Relaxed structures from a DFT study of Al(CH3CH(CH2)CH3)Br adsorbed on Al-terminated Al3Ti(110)

They can include metastable forms and reference structures, such as a clean host or a free molecule. Learned potentials proposed many of the starting structures, and made any amorphous part.

A slab (Al67BrC4H9Ti18), relaxed in rev-vdW-DF2 with the first 48 atoms held:
99
Lattice="10.842 0 0 -2.7105 12.9145 0 0 0 27.5" pbc="T T F"
Al 1.355 2.152 6
Al 4.066 2.152 6
Al 6.776 2.152 6
Al 9.487 2.152 6
Al -1.355 6.457 6
Al 1.355 6.457 6
Al 4.066 6.457 6
Al 6.776 6.457 6
Al -1.355 10.762 6
Al 1.355 10.762 6
Al 4.066 10.762 6
Al 6.776 10.762 6
Al 0 0 7.355
Ti 2.711 0 7.355
Al 5.421 0 7.355
Ti 8.132 0 7.355
Ti 0 4.305 7.355
Al 2.71 4.305 7.355
Ti 5.421 4.305 7.355
Al 8.132 4.305 7.355
Al 0 8.61 7.355
Ti 2.711 8.61 7.355
Al 5.421 8.61 7.355
Ti 8.131 8.61 7.355
Al 1.355 2.152 8.71
Al 4.066 2.152 8.71
Al 6.776 2.152 8.71
Al 9.487 2.152 8.71
Al -1.355 6.457 8.71
Al 1.355 6.457 8.71
Al 4.066 6.457 8.71
Al 6.776 6.457 8.71
Al -1.355 10.762 8.71
Al 1.355 10.762 8.71
Al 4.066 10.762 8.71
Al 6.776 10.762 8.71
Ti 0 0 10.066
Al 2.711 0 10.066
Ti 5.421 0 10.066
Al 8.132 0 10.066
Al 0 4.305 10.066
Ti 2.71 4.305 10.066
Al 5.421 4.305 10.066
Ti 8.132 4.305 10.066
Ti 0 8.61 10.066
Al 2.711 8.61 10.066
Ti 5.421 8.61 10.066
Al 8.131 8.61 10.066
Al 6.773 2.149 11.406
Al 1.354 2.153 11.41
Al 4.064 2.153 11.408
Al 9.487 2.152 11.41
Al -1.355 6.457 11.383
Al 1.36 6.457 11.418
Al 4.069 6.463 11.391
Al 6.777 6.455 11.402
Al -1.349 10.761 11.409
Al 1.359 10.757 11.417
Al 4.066 10.769 11.378
Al 6.779 10.764 11.409
Ti 8.139 0.006 12.78
Ti -0.012 4.311 12.776
Ti 5.417 4.305 12.778
Ti 2.728 8.603 12.807
Ti 8.136 8.606 12.778
Ti 0.006 12.909 12.795
Al -0.002 8.571 12.926
Al 5.449 8.622 12.925
Al 0.009 0.005 12.973
Al 2.697 4.327 12.986
Al 8.121 4.287 12.955
Al 2.713 12.911 12.973
Al 4.104 6.436 14.011
Al 9.448 6.442 14.022
Al 4.124 10.808 13.994
Al 1.353 2.164 14.066
Al 4.064 2.153 14.061
Al 6.773 2.153 14.062
Al 9.492 2.159 14.065
Al 6.779 6.459 14.051
Al -1.347 10.747 14.065
Al 1.35 10.745 14.064
Al 6.802 10.762 14.064
Al 1.3 6.425 14.159
Al 2.88 8.571 15.486
H 5.823 8.567 16.223
Br 1.255 6.962 16.662
H 4.059 10.344 16.903
C 3.935 9.251 17.038
H 4.58 6.538 17.06
C 5.322 8.6 17.214
C 5.202 7.163 17.724
H 6.19 6.682 17.802
H 6.348 10.452 17.756
H 3.344 9.132 17.967
C 6.218 9.428 18.141
H 7.216 8.974 18.244
H 4.734 7.144 18.722
H 5.771 9.502 19.146

A slab (Al67BrC4H9Ti18), relaxed in rev-vdW-DF2 with the first 48 atoms held:
99
Lattice="10.842 0 0 -2.7105 12.9145 0 0 0 27.5" pbc="T T F"
Al 1.355 2.152 6
Al 4.066 2.152 6
Al 6.776 2.152 6
Al 9.487 2.152 6
Al -1.355 6.457 6
Al 1.355 6.457 6
Al 4.066 6.457 6
Al 6.776 6.457 6
Al -1.355 10.762 6
Al 1.355 10.762 6
Al 4.066 10.762 6
Al 6.776 10.762 6
Al 0 0 7.355
Ti 2.711 0 7.355
Al 5.421 0 7.355
Ti 8.132 0 7.355
Ti 0 4.305 7.355
Al 2.71 4.305 7.355
Ti 5.421 4.305 7.355
Al 8.132 4.305 7.355
Al 0 8.61 7.355
Ti 2.711 8.61 7.355
Al 5.421 8.61 7.355
Ti 8.131 8.61 7.355
Al 1.355 2.152 8.71
Al 4.066 2.152 8.71
Al 6.776 2.152 8.71
Al 9.487 2.152 8.71
Al -1.355 6.457 8.71
Al 1.355 6.457 8.71
Al 4.066 6.457 8.71
Al 6.776 6.457 8.71
Al -1.355 10.762 8.71
Al 1.355 10.762 8.71
Al 4.066 10.762 8.71
Al 6.776 10.762 8.71
Ti 0 0 10.066
Al 2.711 0 10.066
Ti 5.421 0 10.066
Al 8.132 0 10.066
Al 0 4.305 10.066
Ti 2.71 4.305 10.066
Al 5.421 4.305 10.066
Ti 8.132 4.305 10.066
Ti 0 8.61 10.066
Al 2.711 8.61 10.066
Ti 5.421 8.61 10.066
Al 8.131 8.61 10.066
Al 6.776 2.15 11.403
Al 1.351 2.152 11.415
Al 4.066 2.152 11.382
Al 9.484 2.157 11.392
Al -1.356 6.464 11.376
Al 1.351 6.453 11.422
Al 4.059 6.455 11.411
Al 6.773 6.459 11.408
Al -1.354 10.764 11.411
Al 1.356 10.761 11.409
Al 4.068 10.758 11.409
Al 6.776 10.763 11.407
Ti 2.722 0.006 12.776
Ti 8.134 -0.001 12.777
Ti -0.018 4.296 12.805
Ti 5.416 4.302 12.778
Ti 2.706 8.601 12.794
Ti 8.124 8.618 12.782
Al 2.712 4.269 12.926
Al 8.104 4.314 12.926
Al 0.014 0.021 12.985
Al -0.003 8.61 12.979
Al 5.413 8.611 12.97
Al 2.72 12.895 12.956
Al 4.105 2.139 14.021
Al 9.446 2.126 14.011
Al 9.431 6.501 13.994
Al 6.773 2.15 14.053
Al 1.36 6.441 14.069
Al 4.057 6.441 14.067
Al 6.751 6.454 14.063
Al -1.35 10.774 14.065
Al 1.348 10.766 14.064
Al 4.065 10.762 14.066
Al 6.779 10.766 14.059
Al 1.408 2.124 14.156
Al -0.175 4.259 15.485
H 7.725 4.148 16.23
Br 1.471 2.666 16.657
H 9.42 5.986 16.902
H 9.045 2.16 17.049
C 9.59 4.899 17.038
C 8.23 4.194 17.218
C 8.407 2.76 17.72
H 7.438 2.242 17.806
H 7.136 6.002 17.776
H -0.655 4.805 17.965
C 7.307 4.982 18.154
H 6.327 4.489 18.258
H 8.885 2.755 18.714
H 7.755 5.066 19.158

A slab (Al67BrC4H9Ti18), relaxed in rev-vdW-DF2 with the first 48 atoms held:
99
Lattice="10.842 0 0 -2.7105 12.9145 0 0 0 27.5" pbc="T T F"
Al 1.355 2.152 6
Al 4.066 2.152 6
Al 6.776 2.152 6
Al 9.487 2.152 6
Al -1.355 6.457 6
Al 1.355 6.457 6
Al 4.066 6.457 6
Al 6.776 6.457 6
Al -1.355 10.762 6
Al 1.355 10.762 6
Al 4.066 10.762 6
Al 6.776 10.762 6
Al 0 0 7.355
Ti 2.711 0 7.355
Al 5.421 0 7.355
Ti 8.132 0 7.355
Ti 0 4.305 7.355
Al 2.71 4.305 7.355
Ti 5.421 4.305 7.355
Al 8.132 4.305 7.355
Al 0 8.61 7.355
Ti 2.711 8.61 7.355
Al 5.421 8.61 7.355
Ti 8.131 8.61 7.355
Al 1.355 2.152 8.71
Al 4.066 2.152 8.71
Al 6.776 2.152 8.71
Al 9.487 2.152 8.71
Al -1.355 6.457 8.71
Al 1.355 6.457 8.71
Al 4.066 6.457 8.71
Al 6.776 6.457 8.71
Al -1.355 10.762 8.71
Al 1.355 10.762 8.71
Al 4.066 10.762 8.71
Al 6.776 10.762 8.71
Ti 0 0 10.066
Al 2.711 0 10.066
Ti 5.421 0 10.066
Al 8.132 0 10.066
Al 0 4.305 10.066
Ti 2.71 4.305 10.066
Al 5.421 4.305 10.066
Ti 8.132 4.305 10.066
Ti 0 8.61 10.066
Al 2.711 8.61 10.066
Ti 5.421 8.61 10.066
Al 8.131 8.61 10.066
Al 9.489 2.149 11.408
Al 1.355 2.154 11.406
Al 4.067 2.154 11.411
Al 6.778 2.152 11.41
Al -1.355 6.456 11.409
Al 1.353 6.463 11.397
Al 4.061 6.457 11.415
Al 6.777 6.457 11.383
Al -1.358 10.763 11.408
Al 1.356 10.769 11.373
Al 4.062 10.759 11.412
Al 6.77 10.76 11.411
Ti 2.702 0.008 12.778
Ti 0.002 4.302 12.778
Ti 5.432 4.31 12.777
Ti 2.693 8.605 12.804
Ti 8.127 8.607 12.782
Ti 5.417 12.906 12.792
Al -0.027 8.619 12.926
Al 5.423 8.572 12.931
Al 5.418 0.001 12.973
Al 10.834 0.001 12.967
Al 2.724 4.327 12.983
Al 8.141 4.287 12.958
Al 1.307 6.422 14.02
Al 6.813 6.442 14.022
Al 1.302 10.809 13.99
Al 9.485 2.149 14.065
Al 1.359 2.154 14.058
Al 4.07 2.163 14.066
Al 6.769 2.156 14.066
Al 9.482 6.458 14.064
Al 4.073 10.744 14.051
Al 6.768 10.749 14.066
Al -1.379 10.763 14.062
Al 4.117 6.428 14.156
Al 2.492 8.537 15.476
H 1.653 11.338 16.43
Br 4.124 6.949 16.665
H 0.376 9.141 16.754
C 1.447 9.255 17.014
H 3.92 10.548 17.126
C 1.745 10.724 17.36
H 1.62 8.624 17.904
C 3.177 10.898 17.866
H -0.294 11.22 17.956
H 3.404 11.952 18.089
C 0.73 11.296 18.352
H 0.935 12.356 18.572
H 3.335 10.31 18.785
H 0.766 10.737 19.301

A slab (Al67BrC4H9Ti18), relaxed in rev-vdW-DF2 with the first 48 atoms held:
99
Lattice="10.842 0 0 -2.7105 12.9145 0 0 0 27.5" pbc="T T F"
Al 1.355 2.152 6
Al 4.066 2.152 6
Al 6.776 2.152 6
Al 9.487 2.152 6
Al -1.355 6.457 6
Al 1.355 6.457 6
Al 4.066 6.457 6
Al 6.776 6.457 6
Al -1.355 10.762 6
Al 1.355 10.762 6
Al 4.066 10.762 6
Al 6.776 10.762 6
Al 0 0 7.355
Ti 2.711 0 7.355
Al 5.421 0 7.355
Ti 8.132 0 7.355
Ti 0 4.305 7.355
Al 2.71 4.305 7.355
Ti 5.421 4.305 7.355
Al 8.132 4.305 7.355
Al 0 8.61 7.355
Ti 2.711 8.61 7.355
Al 5.421 8.61 7.355
Ti 8.131 8.61 7.355
Al 1.355 2.152 8.71
Al 4.066 2.152 8.71
Al 6.776 2.152 8.71
Al 9.487 2.152 8.71
Al -1.355 6.457 8.71
Al 1.355 6.457 8.71
Al 4.066 6.457 8.71
Al 6.776 6.457 8.71
Al -1.355 10.762 8.71
Al 1.355 10.762 8.71
Al 4.066 10.762 8.71
Al 6.776 10.762 8.71
Ti 0 0 10.066
Al 2.711 0 10.066
Ti 5.421 0 10.066
Al 8.132 0 10.066
Al 0 4.305 10.066
Ti 2.71 4.305 10.066
Al 5.421 4.305 10.066
Ti 8.132 4.305 10.066
Ti 0 8.61 10.066
Al 2.711 8.61 10.066
Ti 5.421 8.61 10.066
Al 8.131 8.61 10.066
Al 6.776 2.145 11.373
Al 1.362 2.154 11.411
Al 4.069 2.155 11.411
Al 9.489 2.152 11.408
Al -1.356 6.459 11.409
Al 1.355 6.458 11.383
Al 4.07 6.457 11.415
Al 6.779 6.452 11.398
Al -1.357 10.766 11.408
Al 1.353 10.762 11.41
Al 4.065 10.76 11.411
Al 6.776 10.76 11.406
Ti 2.715 0.009 12.791
Ti 0.004 4.307 12.782
Ti 5.438 4.309 12.805
Ti 2.699 8.604 12.777
Ti 8.129 8.612 12.778
Ti 5.429 12.906 12.778
Al 2.708 4.342 12.931
Al 8.158 4.296 12.926
Al 5.424 -0.001 12.972
Al -0.009 8.628 12.958
Al 5.408 8.587 12.983
Al -2.703 12.913 12.967
Al 6.829 2.105 13.99
Al 4.058 2.17 14.049
Al 1.318 6.473 14.022
Al 6.824 6.492 14.021
Al 1.363 2.165 14.065
Al 9.51 2.152 14.062
Al -1.351 6.456 14.064
Al -1.354 10.765 14.065
Al 1.362 10.759 14.066
Al 4.062 10.752 14.066
Al 6.773 10.761 14.058
Al 4.014 6.487 14.156
Al 5.637 4.376 15.476
H 6.461 1.566 16.42
Br 4.009 5.969 16.665
H 7.743 3.754 16.766
C 6.67 3.644 17.017
H 4.191 2.362 17.098
C 6.362 2.175 17.353
C 4.924 2.004 17.844
H 6.494 4.271 17.91
H 8.393 1.667 17.967
H 4.689 0.951 18.057
C 7.364 1.593 18.352
H 7.154 0.533 18.563
H 4.759 2.588 18.764
H 7.321 2.147 19.304

A slab (Al67BrC4H9Ti18), relaxed in rev-vdW-DF2 with the first 48 atoms held:
99
Lattice="10.842 0 0 -2.7105 12.9145 0 0 0 27.5" pbc="T T F"
Al 1.355 2.152 6
Al 4.066 2.152 6
Al 6.776 2.152 6
Al 9.487 2.152 6
Al -1.355 6.457 6
Al 1.355 6.457 6
Al 4.066 6.457 6
Al 6.776 6.457 6
Al -1.355 10.762 6
Al 1.355 10.762 6
Al 4.066 10.762 6
Al 6.776 10.762 6
Al 0 0 7.355
Ti 2.711 0 7.355
Al 5.421 0 7.355
Ti 8.132 0 7.355
Ti 0 4.305 7.355
Al 2.71 4.305 7.355
Ti 5.421 4.305 7.355
Al 8.132 4.305 7.355
Al 0 8.61 7.355
Ti 2.711 8.61 7.355
Al 5.421 8.61 7.355
Ti 8.131 8.61 7.355
Al 1.355 2.152 8.71
Al 4.066 2.152 8.71
Al 6.776 2.152 8.71
Al 9.487 2.152 8.71
Al -1.355 6.457 8.71
Al 1.355 6.457 8.71
Al 4.066 6.457 8.71
Al 6.776 6.457 8.71
Al -1.355 10.762 8.71
Al 1.355 10.762 8.71
Al 4.066 10.762 8.71
Al 6.776 10.762 8.71
Ti 0 0 10.066
Al 2.711 0 10.066
Ti 5.421 0 10.066
Al 8.132 0 10.066
Al 0 4.305 10.066
Ti 2.71 4.305 10.066
Al 5.421 4.305 10.066
Ti 8.132 4.305 10.066
Ti 0 8.61 10.066
Al 2.711 8.61 10.066
Ti 5.421 8.61 10.066
Al 8.131 8.61 10.066
Al 1.355 2.151 11.409
Al 4.063 2.158 11.397
Al 6.771 2.152 11.416
Al 9.487 2.152 11.383
Al 1.352 6.458 11.408
Al 4.066 6.464 11.372
Al 6.773 6.455 11.413
Al 9.48 6.455 11.411
Al -1.354 10.758 11.408
Al 1.355 10.764 11.406
Al 4.067 10.764 11.411
Al 6.778 10.762 11.41
Ti 8.142 0.005 12.778
Ti -0.005 4.303 12.782
Ti 5.403 4.3 12.804
Ti 2.701 8.618 12.777
Ti 8.126 8.601 12.792
Ti 0.001 12.912 12.778
Al 2.683 4.314 12.927
Al 8.133 4.268 12.93
Al 5.434 0.022 12.983
Al -0.009 8.611 12.967
Al 5.417 8.61 12.973
Al -2.702 12.896 12.958
Al 4.017 2.116 14.019
Al 9.522 2.137 14.022
Al 4.012 6.504 13.989
Al 1.35 2.153 14.064
Al 6.782 6.439 14.052
Al 9.477 6.444 14.066
Al 1.33 6.458 14.061
Al -1.358 10.759 14.065
Al 1.358 10.763 14.058
Al 4.069 10.772 14.066
Al 6.768 10.765 14.066
Al 6.826 2.125 14.157
Al 5.197 4.231 15.475
H 4.281 7.014 16.395
Br 6.834 2.656 16.667
H 3.06 4.783 16.735
C 4.125 4.934 17.002
H 6.554 6.298 17.147
C 4.372 6.415 17.335
H 4.309 4.318 17.901
C 5.787 6.639 17.867
H 2.306 6.861 17.876
H 5.979 7.702 18.076
C 3.318 6.971 18.296
H 3.488 8.039 18.506
H 5.942 6.071 18.799
H 3.346 6.425 19.252
